Relaxed crystal structures

CaSnWO6 (P312), relaxed in r2SCAN:
{"group": "P312", "cell": {"a": 5.293, "c": 4.952}, "sites": [["Ca", "1a", 0, 0, 0], ["W", "1d", "1/3", "2/3", 0.5], ["Sn", "1f", "2/3", "1/3", 0.5], ["O", "6l", 0.3615, 0.9814, 0.2819]]}

CaHfTeO6 (P312), relaxed in r2SCAN:
{"group": "P312", "cell": {"a": 5.344, "c": 4.951}, "sites": [["Ca", "1a", 0, 0, 0], ["Te", "1d", "1/3", "2/3", 0.5], ["Hf", "1f", "2/3", "1/3", 0.5], ["O", "6l", 0.3571, 0.9784, 0.283]]}

CaAs2O6 (Pnma), relaxed in r2SCAN:
{"group": "Pnma", "cell": {"a": 10.109, "b": 7.016, "c": 5.237}, "sites": [["Ca", "4c", 0.458, 0.25, 0.042], ["As", "8d", 0.3595, 0.5024, 0.544], ["O", "8d", 0.285, 0.4458, 0.8579], ["O", "8d", 0.5217, 0.4625, 0.7192], ["O", "4c", 0.6304, 0.25, 0.349], ["O", "4c", 0.3516, 0.25, 0.4497]]}
